Relaxed structures: Fm-3m Cu(111) on P-3m1 MgBr2(0001)

7 cells of Cu(111) on 3 of MgBr2(0001), with [2-31] along [1-100]; the film is strained by −0.8% and −0.8% in the plane and +0.5% along its normal. The learned potential PET-MAD placed the film on the substrate, for up to three pairs of terminations. DFT then relaxed up to 6 Å on each side of the interface, with the rest of the substrate held and the rest of the film rigid, and the same atoms of each slab alone.

The interface (Br18Cu42Mg9), relaxed in r2SCAN+rVV10:
69
Lattice="0 6.6227 0 -5.7354 -3.3114 0 0 0 43.2" pbc="T T F"
Br -3.821 -2.206 7.236
Br -5.733 1.105 7.236
Br -1.91 1.105 7.236
Mg -3.823 0.002 8.739
Mg 0 0.002 8.739
Mg -1.912 3.314 8.739
Br -5.733 -1.103 10.234
Br -1.909 -1.103 10.234
Br -3.821 2.209 10.234
Br -3.824 -2.208 13.494
Br -1.912 1.104 13.494
Br 0 4.415 13.494
Mg -3.824 0 14.991
Mg 0 0 14.991
Mg -1.912 3.311 14.991
Br -1.912 -1.104 16.488
Br -3.824 2.208 16.488
Br 0 2.208 16.488
Br -3.831 -2.207 19.637
Br -1.921 1.106 19.639
Br -0.006 4.417 19.637
Mg -3.832 0.001 21.131
Mg -0.007 0.002 21.13
Mg -1.919 3.314 21.131
Br -1.918 -1.101 22.628
Br -3.833 2.209 22.63
Br -0.008 2.209 22.628
Cu -5.701 -2.54 25.812
Cu -4.881 -0.175 25.808
Cu -2.422 0.299 25.814
Cu -4.061 2.191 25.784
Cu -1.604 2.664 25.815
Cu -3.243 4.556 25.817
Cu -0.784 5.028 25.809
Cu -3.781 0.77 27.846
Cu -5.417 2.659 27.845
Cu -2.964 3.131 27.849
Cu -4.6 -1.595 27.853
Cu -2.142 -1.124 27.857
Cu -1.322 1.24 27.853
Cu -0.505 3.607 27.852
Cu -3.493 -0.647 29.905
Cu -1.032 -0.176 29.905
Cu -5.131 1.244 29.903
Cu -2.673 1.716 29.904
Cu -0.215 2.19 29.905
Cu -4.312 3.609 29.904
Cu -1.854 4.081 29.905
Cu -5.679 -2.525 31.971
Cu -4.86 -0.159 31.971
Cu -2.402 0.314 31.971
Cu -4.04 2.206 31.971
Cu -1.582 2.679 31.971
Cu -3.221 4.571 31.971
Cu -0.763 5.044 31.971
Cu -4.578 -1.578 34.014
Cu -2.12 -1.104 34.014
Cu -3.758 0.788 34.014
Cu -1.3 1.261 34.014
Cu -5.397 2.68 34.014
Cu -2.939 3.153 34.014
Cu -0.481 3.626 34.014
Cu -3.486 -0.631 36.054
Cu -1.028 -0.158 36.054
Cu -5.125 1.261 36.054
Cu -2.667 1.734 36.054
Cu -0.209 2.207 36.054
Cu -4.305 3.626 36.054
Cu -1.847 4.099 36.054

The strained slab of Fm-3m Cu(111) alone (Cu42), relaxed in r2SCAN+rVV10:
42
Lattice="0 6.6227 0 -5.7354 -3.3114 0 0 0 24" pbc="T T F"
Cu -5.7 -2.545 6.857
Cu -4.881 -0.18 6.857
Cu -2.423 0.293 6.857
Cu -4.062 2.185 6.857
Cu -1.604 2.658 6.857
Cu -3.242 4.551 6.857
Cu -0.784 5.024 6.857
Cu -4.605 -1.601 8.904
Cu -2.147 -1.128 8.904
Cu -3.785 0.765 8.904
Cu -1.327 1.238 8.904
Cu -5.424 2.657 8.904
Cu -2.966 3.13 8.904
Cu -0.508 3.603 8.904
Cu -3.505 -0.654 10.958
Cu -1.047 -0.181 10.958
Cu -5.143 1.238 10.958
Cu -2.685 1.711 10.958
Cu -0.227 2.184 10.958
Cu -4.324 3.604 10.958
Cu -1.866 4.077 10.958
Cu -5.693 -2.538 13.02
Cu -4.873 -0.173 13.02
Cu -2.415 0.3 13.02
Cu -4.054 2.192 13.02
Cu -1.596 2.665 13.02
Cu -3.235 4.558 13.02
Cu -0.777 5.031 13.02
Cu -4.591 -1.591 15.063
Cu -2.133 -1.118 15.063
Cu -3.772 0.774 15.063
Cu -1.314 1.247 15.063
Cu -5.411 2.666 15.063
Cu -2.953 3.139 15.063
Cu -0.495 3.612 15.063
Cu -3.5 -0.645 17.103
Cu -1.042 -0.172 17.103
Cu -5.138 1.247 17.103
Cu -2.68 1.72 17.103
Cu -0.222 2.193 17.103
Cu -4.319 3.612 17.103
Cu -1.861 4.085 17.103
